Relaxed crystal structures

Y4NiSn8 (Pmm2), relaxed in r2SCAN:
{"group": "Pmm2", "cell": {"a": 4.395, "b": 4.355, "c": 16.986}, "sites": [["Y", "1a", 0, 0, 0], ["Y", "1b", 0, 0.5, 0.2015], ["Y", "1c", 0.5, 0, 0.4942], ["Y", "1d", 0.5, 0.5, 0.7045], ["Ni", "1a", 0, 0, 0.7875], ["Sn", "1a", 0, 0, 0.3493], ["Sn", "1a", 0, 0, 0.6432], ["Sn", "1b", 0, 0.5, 0.5294], ["Sn", "1b", 0, 0.5, 0.8614], ["Sn", "1c", 0.5, 0, 0.1632], ["Sn", "1c", 0.5, 0, 0.8608], ["Sn", "1d", 0.5, 0.5, 0.0457], ["Sn", "1d", 0.5, 0.5, 0.3451]]}

YNi2Sn2 (P4/nmm), relaxed in r2SCAN:
{"group": "P4/nmm", "origin": 2, "cell": {"a": 4.345, "c": 10.106}, "sites": [["Y", "2c", 0.25, 0.25, 0.2635], ["Sn", "2a", 0.75, 0.25, 0], ["Ni", "2c", 0.25, 0.25, 0.8703], ["Ni", "2b", 0.75, 0.25, 0.5], ["Sn", "2c", 0.25, 0.25, 0.6265]]}

YNi6Sn6 (P6/mmm), relaxed in r2SCAN:
{"group": "P6/mmm", "cell": {"a": 5.407, "c": 8.545}, "sites": [["Y", "1a", 0, 0, 0], ["Ni", "6i", 0.5, 0, 0.2477], ["Sn", "2c", "1/3", "2/3", 0], ["Sn", "2d", "1/3", "2/3", 0.5], ["Sn", "2e", 0, 0, 0.3365]]}

YNi4Sn (P6/mmm), relaxed in r2SCAN:
{"group": "P6/mmm", "cell": {"a": 8.848, "c": 4.027}, "sites": [["Y", "1a", 0, 0, 0], ["Y", "2d", "1/3", "2/3", 0.5], ["Ni", "6l", 0.1757, 0.3514, 0], ["Sn", "3f", 0.5, 0, 0], ["Ni", "6k", 0.2899, 0, 0.5]]}

YNi6Sn2 (P6mm), relaxed in r2SCAN:
{"group": "P6mm", "cell": {"a": 8.637, "c": 4.138}, "sites": [["Sn", "1a", 0, 0, 0.26], ["Y", "2b", "1/3", "2/3", 0.4811], ["Ni", "6e", 0.166, 0.332, -0.0203], ["Sn", "3c", 0.5, 0, -0.0196], ["Ni", "6d", 0.2977, 0, 0.4824]]}

YNi2Sn2 (I4/mmm), relaxed in r2SCAN:
{"group": "I4/mmm", "cell": {"a": 4.324, "c": 10.446}, "sites": [["Y", "2a", 0, 0, 0], ["Ni", "4d", 0, 0.5, 0.25], ["Sn", "4e", 0, 0, 0.3657]]}
